Relaxed surfaces of InSb4Te7 (P-3m1)

Miller indices refer to the conventional cell with roughly a = 4.4 Å, c = 24.2 Å. A slab's termination, or an adsorbate's site, needn't be the most stable one. Unless it was free, the lattice is the bulk crystal's, which may come from another functional.

A (0001) slab with C added as an adsorbate (CIn3Sb12Te21), relaxed in RPBE with the first 30 atoms held:
37
Lattice="0 7.4211 0 -6.4268 3.7105 0 0 0 35.8186" pbc="T T F"
Te -4.285 2.474 5.852
Te 0 2.474 5.852
Te -2.142 6.184 5.852
Sb -2.142 1.237 7.586
Sb -4.285 4.947 7.586
Sb 0 4.947 7.586
Te 0 0 9.645
Te -2.142 3.711 9.645
Te -4.285 7.421 9.645
Sb -4.285 2.474 11.643
Sb 0 2.474 11.643
Sb -2.142 6.184 11.643
Te -2.142 1.237 13.371
Te -4.285 4.947 13.371
Te 0 4.947 13.371
Te 0 0 16.184
Te -2.142 3.711 16.184
Te -4.285 7.421 16.184
Sb -4.285 2.474 17.917
Sb 0 2.474 17.917
Sb -2.142 6.184 17.917
Te -2.142 1.237 19.912
Te -4.285 4.947 19.912
Te 0 4.947 19.912
In 0 0 21.791
In -2.142 3.711 21.791
In -4.285 7.421 21.791
Te -4.285 2.474 23.671
Te 0 2.474 23.671
Te -2.142 6.184 23.671
Sb -2.047 1.182 25.588
Sb -0.084 4.896 25.583
Sb -4.282 5.046 25.583
Te -6.133 3.541 27.561
Te -2.427 3.54 27.558
Te -4.279 7.753 27.558
C -4.279 2.471 27.985

A (0001) slab with C added as an adsorbate (CIn3Sb12Te21), relaxed in RPBE with the first 30 atoms held:
37
Lattice="0 7.4211 0 -6.4268 3.7105 0 0 0 35.8186" pbc="T T F"
Te -4.285 2.474 5.852
Te 0 2.474 5.852
Te -2.142 6.184 5.852
Sb -2.142 1.237 7.586
Sb -4.285 4.947 7.586
Sb 0 4.947 7.586
Te 0 0 9.645
Te -2.142 3.711 9.645
Te -4.285 7.421 9.645
Sb -4.285 2.474 11.643
Sb 0 2.474 11.643
Sb -2.142 6.184 11.643
Te -2.142 1.237 13.371
Te -4.285 4.947 13.371
Te 0 4.947 13.371
Te 0 0 16.184
Te -2.142 3.711 16.184
Te -4.285 7.421 16.184
Sb -4.285 2.474 17.917
Sb 0 2.474 17.917
Sb -2.142 6.184 17.917
Te -2.142 1.237 19.912
Te -4.285 4.947 19.912
Te 0 4.947 19.912
In 0 0 21.791
In -2.142 3.711 21.791
In -4.285 7.421 21.791
Te -4.285 2.474 23.671
Te 0 2.474 23.671
Te -2.142 6.184 23.671
Sb -0.026 4.945 25.274
Sb -2.226 8.523 25.899
Sb -4.53 4.837 26.269
Te -0.229 7.237 27.595
C -3.593 8.331 27.552
Te -5.098 7.023 28.109
Te -3.132 2.79 28.305

A (0001) slab with C added as an adsorbate (CIn3Sb12Te21), relaxed in RPBE with the first 30 atoms held:
37
Lattice="0 7.4211 0 -6.4268 3.7105 0 0 0 35.8186" pbc="T T F"
Te -4.285 2.474 5.852
Te 0 2.474 5.852
Te -2.142 6.184 5.852
Sb -2.142 1.237 7.586
Sb -4.285 4.947 7.586
Sb 0 4.947 7.586
Te 0 0 9.645
Te -2.142 3.711 9.645
Te -4.285 7.421 9.645
Sb -4.285 2.474 11.643
Sb 0 2.474 11.643
Sb -2.142 6.184 11.643
Te -2.142 1.237 13.371
Te -4.285 4.947 13.371
Te 0 4.947 13.371
Te 0 0 16.184
Te -2.142 3.711 16.184
Te -4.285 7.421 16.184
Sb -4.285 2.474 17.917
Sb 0 2.474 17.917
Sb -2.142 6.184 17.917
Te -2.142 1.237 19.912
Te -4.285 4.947 19.912
Te 0 4.947 19.912
In 0 0 21.791
In -2.142 3.711 21.791
In -4.285 7.421 21.791
Te -4.285 2.474 23.671
Te 0 2.474 23.671
Te -2.142 6.184 23.671
C -0.015 2.421 25.793
Sb -1.836 1.368 26.642
Sb -0.015 4.518 26.675
Sb -4.622 5.08 26.656
Te -2.119 3.621 28.438
Te -4.344 7.335 28.446
Te -0.019 7.42 28.429

A (0001) slab with O added as an adsorbate (In3OSb12Te21), relaxed in RPBE with the first 30 atoms held:
37
Lattice="0 7.4211 0 -6.4268 3.7105 0 0 0 35.8186" pbc="T T F"
Te -4.285 2.474 5.852
Te 0 2.474 5.852
Te -2.142 6.184 5.852
Sb -2.142 1.237 7.586
Sb -4.285 4.947 7.586
Sb 0 4.947 7.586
Te 0 0 9.645
Te -2.142 3.711 9.645
Te -4.285 7.421 9.645
Sb -4.285 2.474 11.643
Sb 0 2.474 11.643
Sb -2.142 6.184 11.643
Te -2.142 1.237 13.371
Te -4.285 4.947 13.371
Te 0 4.947 13.371
Te 0 0 16.184
Te -2.142 3.711 16.184
Te -4.285 7.421 16.184
Sb -4.285 2.474 17.917
Sb 0 2.474 17.917
Sb -2.142 6.184 17.917
Te -2.142 1.237 19.912
Te -4.285 4.947 19.912
Te 0 4.947 19.912
In 0 0 21.791
In -2.142 3.711 21.791
In -4.285 7.421 21.791
Te -4.285 2.474 23.671
Te 0 2.474 23.671
Te -2.142 6.184 23.671
Sb -2.158 1.284 25.665
Sb -4.269 4.995 25.665
Sb 0 4.887 26.013
Te -2.244 3.614 27.489
Te -4.183 7.324 27.489
Te 0 0.706 27.737
O 0 6.142 27.666

A (0001) slab with O added as an adsorbate (In3OSb12Te21), relaxed in RPBE with the first 30 atoms held:
37
Lattice="0 7.4211 0 -6.4268 3.7105 0 0 0 35.8186" pbc="T T F"
Te 0 0 5.842
Te -2.142 3.711 5.842
Te -4.285 7.421 5.842
Sb -2.142 1.237 7.578
Sb -4.285 4.947 7.578
Sb 0 4.947 7.578
Te -4.285 2.474 9.648
Te 0 2.474 9.648
Te -2.142 6.184 9.648
In 0 0 11.527
In -2.142 3.711 11.527
In -4.285 7.421 11.527
Te -2.142 1.237 13.407
Te -4.285 4.947 13.407
Te 0 4.947 13.407
Sb -4.285 2.474 15.401
Sb 0 2.474 15.401
Sb -2.142 6.184 15.401
Te 0 0 17.134
Te -2.142 3.711 17.134
Te -4.285 7.421 17.134
Te -2.142 1.237 19.948
Te -4.285 4.947 19.948
Te 0 4.947 19.948
Sb -4.285 2.474 21.676
Sb 0 2.474 21.676
Sb -2.142 6.184 21.676
Te 0 0 23.673
Te -2.142 3.711 23.673
Te -4.285 7.421 23.673
Sb -0.013 4.907 25.658
Sb -2.129 8.617 25.658
Sb -4.285 5.014 26.005
Te -0.091 2.569 27.481
Te -2.051 6.28 27.481
O -4.285 3.777 27.674
Te -4.285 9.218 27.733

A (0001) slab with O added as an adsorbate (In3OSb12Te21), relaxed in RPBE with the first 30 atoms held:
37
Lattice="0 7.4211 0 -6.4268 3.7105 0 0 0 35.8186" pbc="T T F"
Te -4.285 2.474 5.852
Te 0 2.474 5.852
Te -2.142 6.184 5.852
Sb -2.142 1.237 7.586
Sb -4.285 4.947 7.586
Sb 0 4.947 7.586
Te 0 0 9.645
Te -2.142 3.711 9.645
Te -4.285 7.421 9.645
Sb -4.285 2.474 11.643
Sb 0 2.474 11.643
Sb -2.142 6.184 11.643
Te -2.142 1.237 13.371
Te -4.285 4.947 13.371
Te 0 4.947 13.371
Te 0 0 16.184
Te -2.142 3.711 16.184
Te -4.285 7.421 16.184
Sb -4.285 2.474 17.917
Sb 0 2.474 17.917
Sb -2.142 6.184 17.917
Te -2.142 1.237 19.912
Te -4.285 4.947 19.912
Te 0 4.947 19.912
In 0 0 21.791
In -2.142 3.711 21.791
In -4.285 7.421 21.791
Te -4.285 2.474 23.671
Te 0 2.474 23.671
Te -2.142 6.184 23.671
O 0 2.474 26.879
Sb -1.824 1.42 27.406
Sb 0 4.58 27.406
Sb -4.603 5.131 27.406
Te -2.217 3.754 29.099
Te 0 7.335 29.099
Te -4.21 7.464 29.099

A (0001) slab with O added as an adsorbate (In3OSb12Te21), relaxed in RPBE with the first 30 atoms held:
37
Lattice="0 7.4211 0 -6.4268 3.7105 0 0 0 35.8186" pbc="T T F"
Te -4.285 2.474 5.852
Te 0 2.474 5.852
Te -2.142 6.184 5.852
Sb -2.142 1.237 7.586
Sb -4.285 4.947 7.586
Sb 0 4.947 7.586
Te 0 0 9.645
Te -2.142 3.711 9.645
Te -4.285 7.421 9.645
Sb -4.285 2.474 11.643
Sb 0 2.474 11.643
Sb -2.142 6.184 11.643
Te -2.142 1.237 13.371
Te -4.285 4.947 13.371
Te 0 4.947 13.371
Te 0 0 16.184
Te -2.142 3.711 16.184
Te -4.285 7.421 16.184
Sb -4.285 2.474 17.917
Sb 0 2.474 17.917
Sb -2.142 6.184 17.917
Te -2.142 1.237 19.912
Te -4.285 4.947 19.912
Te 0 4.947 19.912
In 0 0 21.791
In -2.142 3.711 21.791
In -4.285 7.421 21.791
Te -4.285 2.474 23.671
Te 0 2.474 23.671
Te -2.142 6.184 23.671
Sb -2.142 1.237 25.886
Sb 0 4.947 25.886
Te -1.539 3.362 27.793
Te -0.603 7.073 27.793
Te -4.285 8.117 27.793
Sb -4.285 4.947 28.024
O -4.285 4.947 29.864

A (0001) slab with Sb2Te3 beyond the crystal's formula (InSb6Te10), relaxed in r2SCAN+rVV10:
17
Lattice="4.2846 0 0 -2.1423 3.7105 0 0 0 45.9939" pbc="T T F"
Te 2.142 1.237 7.212
Sb 0 2.474 8.898
Te 0 0 10.88
Sb 2.142 1.237 12.86
Te 0 2.474 14.563
Te 0 0 17.479
Sb 2.142 1.237 19.182
Te 0 2.474 21.176
In 0 0 22.997
Te 2.142 1.237 24.818
Sb 0 2.474 26.812
Te 0 0 28.514
Te 2.142 1.237 31.431
Sb 0 2.474 33.134
Te 0 0 35.114
Sb 2.142 1.237 37.095
Te 0 2.474 38.782

A (0001) slab with InSb2Te4 beyond the crystal's formula (In2Sb6Te11), relaxed in r2SCAN+rVV10:
19
Lattice="4.2846 0 0 -2.1423 3.7105 0 0 0 49.6634" pbc="T T F"
Te 0 0 7.204
Sb 2.142 1.237 8.891
Te 0 2.474 10.887
In 0 0 12.711
Te 2.142 1.237 14.531
Sb 0 2.474 16.526
Te 0 0 18.229
Te 2.142 1.237 21.149
Sb 0 2.474 22.851
Te 0 0 24.832
Sb 2.142 1.237 26.812
Te 0 2.474 28.514
Te 0 0 31.435
Sb 2.142 1.237 33.137
Te 0 2.474 35.132
In 0 0 36.952
Te 2.142 1.237 38.777
Sb 0 2.474 40.773
Te 0 0 42.459
